Relaxed crystal structures

CdMn3O4 (I-42m), relaxed in r2SCAN+U:
{"group": "I-42m", "cell": {"a": 4.839, "c": 9.562}, "sites": [["Cd", "2a", 0, 0, 0], ["Mn", "2b", 0, 0, 0.5], ["Mn", "4d", 0, 0.5, 0.25], ["O", "8i", 0.2631, 0.2631, 0.131]]}

ZnMnO2 (P-4m2), relaxed in r2SCAN+U:
{"group": "P-4m2", "cell": {"a": 3.254, "c": 4.722}, "sites": [["Mn", "1a", 0, 0, 0], ["Zn", "1c", 0.5, 0.5, 0.5], ["O", "2g", 0, 0.5, 0.2622]]}

MnFeO2 (Fdd2), relaxed in r2SCAN+U:
{"group": "Fdd2", "cell": {"a": 6.71, "b": 6.924, "c": 8.777}, "sites": [["Mn", "8a", 0, 0, 0], ["Fe", "8a", 0, 0, 0.4821], ["O", "16b", 0.0061, 0.2493, 0.8759]]}

Mn3FeO4 (I222), relaxed in r2SCAN+U:
{"group": "I222", "cell": {"a": 4.416, "b": 4.797, "c": 9.792}, "sites": [["Mn", "2a", 0, 0, 0], ["Mn", "4j", 0, 0.5, 0.2487], ["Fe", "2c", 0, 0, 0.5], ["O", "8k", 0.2439, 0.2484, 0.6244]]}

ZnMn2O3 (Imm2), relaxed in r2SCAN:
{"group": "Imm2", "cell": {"a": 3.236, "b": 9.809, "c": 4.722}, "sites": [["Zn", "2a", 0, 0, 0], ["Mn", "4d", 0, 0.3338, -0.0021], ["O", "2b", 0, 0.5, 0.739], ["O", "4d", 0, 0.1627, 0.7555]]}
